Relaxed point defects in Ba2U2O7 (Fd-3m)

Each is one defect in a periodic cell, named by the atoms that it adds and removes. Nearby atoms may have rearranged, and its site needn't be the most stable one. Unless it was free, the lattice is the bulk crystal's, which may come from another functional.

One interstitial He atom (Ba4HeO14U4), relaxed in r2SCAN with the lattice free:
23
Lattice="-5.7438 0 5.7432 0 5.7432 5.7431 11.454 11.5201 -11.5201" pbc="T T T"
U 8.574 11.504 -8.585
O 7.816 10.062 -7.143
O 7.06 13.017 -4.355
O 4.962 7.159 -4.24
O 4.272 10.062 -3.598
O 4.281 7.878 -1.391
O 4.272 12.26 -1.4
O 1.432 7.159 -0.708
He 5.527 14.55 -0.144
U -0.026 5.745 0.046
U 2.846 8.616 0.046
O 4.281 10.053 0.784
O 1.418 4.99 1.489
O 1.432 9.37 1.503
Ba -0.056 2.904 2.902
U -0.026 8.616 2.918
Ba 2.781 11.553 2.853
O 1.418 7.173 3.672
O -1.561 4.408 4.254
O 0.714 10.053 4.352
Ba -2.913 2.904 5.759
Ba -0.056 5.76 5.758
O -2.141 7.173 7.232
